Relaxed surfaces of BaNaCu2Sb2 (P-3m1)

Miller indices refer to the conventional cell with roughly a = 4.4 Å, c = 9.2 Å. A slab's termination, or an adsorbate's site, needn't be the most stable one. Unless it was free, the lattice is the bulk crystal's, which may come from another functional.

A (10-12) slab (5 Ba, 10 Cu, 5 Na and 10 Sb atoms), relaxed in r2SCAN+rVV10 with the first 6 atoms held:
30
Lattice="4.4221 0 0 0 11.9104 0 0 0 28.7448" pbc="T T F"
Sb 2.211 11.262 13.765
Cu 0 5.669 14.07
Ba 0 2.059 14.372
Na 2.211 8.014 14.372
Cu 0 10.36 14.675
Sb 2.211 4.767 14.979
Sb 2.211 4.649 8.005
Na 2.211 1.488 8.293
Ba 0 7.403 8.525
Cu 0 3.711 8.864
Sb 2.211 10.115 9.355
Cu 0 11.449 9.606
Sb 0 1.816 10.718
Cu 2.211 0.329 11.13
Cu 2.211 8.154 11.096
Ba 2.211 4.519 11.461
Na 0 10.139 11.894
Sb 0 7.142 12.002
Sb 0 8.887 16.743
Na 0 5.89 16.851
Ba 2.211 11.51 17.284
Cu 2.211 3.789 17.614
Cu 2.211 7.875 17.649
Sb 0 2.302 18.027
Cu 0 4.58 19.139
Sb 2.211 5.914 19.39
Cu 0 0.408 19.881
Ba 0 8.626 20.219
Na 2.211 2.631 20.452
Sb 2.211 11.38 20.739

A (0001) slab (4 Ba, 8 Cu, 4 Na and 8 Sb atoms), relaxed in r2SCAN+rVV10:
24
Lattice="4.4221 0 0 0 7.6593 0 0 0 34.0419" pbc="T T F"
Na 0 0.034 8.173
Sb 0 2.568 9.941
Cu 0 5.104 9.912
Sb 2.211 6.366 9.925
Cu 2.211 1.282 9.991
Ba 0 0.001 12.471
Ba 2.211 3.828 12.451
Sb 2.211 1.277 14.915
Sb 0 5.104 14.91
Cu 0 2.552 15.017
Cu 2.211 6.381 15.015
Na 0 0 17.021
Na 2.211 3.829 17.021
Cu 2.211 1.278 19.025
Cu 0 5.108 19.027
Sb 0 2.552 19.127
Sb 2.211 6.385 19.132
Ba 0 0.001 21.591
Ba 2.211 3.829 21.571
Sb 2.211 1.261 24.101
Cu 0 2.548 24.051
Sb 0 5.123 24.117
Cu 2.211 6.385 24.129
Na 2.211 3.795 25.869

A (10-11) slab (8 Ba, 16 Cu, 8 Na and 16 Sb atoms), relaxed in r2SCAN+rVV10 with the first 18 atoms held:
48
Lattice="8.8442 0 0 2.211 9.8923 0 0 0 29.9241" pbc="T T F"
Sb 4.422 9.693 12.973
Sb 8.844 9.693 12.973
Ba 2.211 6.927 13.197
Ba 6.633 6.927 13.197
Sb 4.422 4.161 13.42
Sb 8.844 4.161 13.42
Cu 2.211 3.57 14.556
Cu 6.633 3.57 14.556
Na 4.422 1.24 14.962
Na 8.844 1.24 14.962
Cu 4.422 8.802 15.368
Cu 8.844 8.802 15.368
Sb 2.211 8.211 16.504
Sb 6.633 8.211 16.504
Ba 4.422 5.445 16.728
Ba 8.844 5.445 16.728
Sb 2.211 2.679 16.951
Sb 6.633 2.679 16.951
Na 8.845 4.639 7.785
Cu 2.226 3.34 9.412
Cu 6.615 3.33 9.408
Sb 4.416 1.866 9.543
Sb 8.848 1.92 9.565
Ba 4.426 8.872 9.605
Ba 8.842 8.918 9.62
Sb 2.187 5.878 9.759
Sb 6.659 5.87 9.758
Cu 4.422 4.502 10.182
Cu 8.846 4.532 10.691
Cu 4.421 0.508 11.796
Cu 8.846 0.511 11.795
Na 2.236 2.632 11.918
Na 6.608 2.633 11.917
Na 4.397 9.74 18.007
Na 8.869 9.739 18.007
Cu 4.42 1.968 18.129
Cu 8.846 1.972 18.128
Cu 6.631 7.84 19.233
Cu 2.212 7.87 19.742
Sb 4.447 6.494 20.165
Sb 8.818 6.502 20.166
Ba 2.208 3.5 20.319
Ba 6.635 3.453 20.304
Sb 4.419 0.56 20.359
Sb 8.85 0.613 20.381
Cu 4.408 9.032 20.512
Cu 8.862 9.041 20.516
Na 6.632 7.732 22.139

A (10-13) slab (10 Ba, 20 Cu, 10 Na and 20 Sb atoms), relaxed in r2SCAN+rVV10 with the first 18 atoms held:
60
Lattice="8.8442 0 0 2.211 14.6693 0 0 0 27.7058" pbc="T T F"
Cu 2.211 5.073 12.237
Cu 6.633 5.073 12.237
Ba 2.211 8.671 12.662
Ba 6.633 8.671 12.662
Cu 2.211 12.268 13.087
Cu 6.633 12.268 13.087
Sb 4.422 11.202 13.798
Sb 8.844 11.202 13.798
Sb 2.211 3.139 13.907
Sb 6.633 3.139 13.907
Na 4.422 14.505 13.853
Na 8.844 14.505 13.853
Cu 4.422 2.074 14.618
Cu 8.844 2.074 14.618
Ba 4.422 5.671 15.044
Ba 8.844 5.671 15.044
Cu 4.422 9.268 15.469
Cu 8.844 9.268 15.469
Ba 8.847 1.012 8.21
Na 2.218 6.171 8.966
Na 6.627 6.153 8.958
Sb 6.634 9.216 9.199
Sb 2.211 9.254 9.202
Sb 2.279 3.006 9.449
Sb 6.565 3 9.443
Cu 8.843 4.185 9.754
Cu 4.424 4.271 9.863
Cu 8.85 8.235 9.91
Cu 4.417 8.252 9.921
Ba 4.446 11.72 10.262
Ba 8.821 11.718 10.261
Cu 2.232 0.706 10.679
Cu 6.612 0.704 10.677
Sb 2.211 14.149 11.273
Sb 6.633 14.16 11.301
Sb 8.843 6.133 11.403
Sb 4.423 6.201 11.481
Na 4.424 2.49 11.829
Na 8.843 2.525 11.839
Na 6.635 11.817 15.867
Na 2.21 11.851 15.877
Sb 2.21 8.14 16.225
Sb 6.634 8.208 16.303
Sb 4.422 0.193 16.433
Sb 8.844 0.181 16.404
Cu 4.401 13.635 17.027
Cu 8.865 13.638 17.029
Ba 2.187 2.621 17.444
Ba 6.656 2.623 17.445
Cu 2.216 6.09 17.785
Cu 6.627 6.107 17.796
Cu 2.21 10.071 17.843
Cu 6.635 10.157 17.951
Sb 4.355 11.336 18.257
Sb 8.913 11.342 18.263
Sb 4.422 5.088 18.504
Sb 8.843 5.126 18.507
Na 4.415 8.171 18.74
Na 8.851 8.188 18.748
Ba 6.63 13.33 19.496
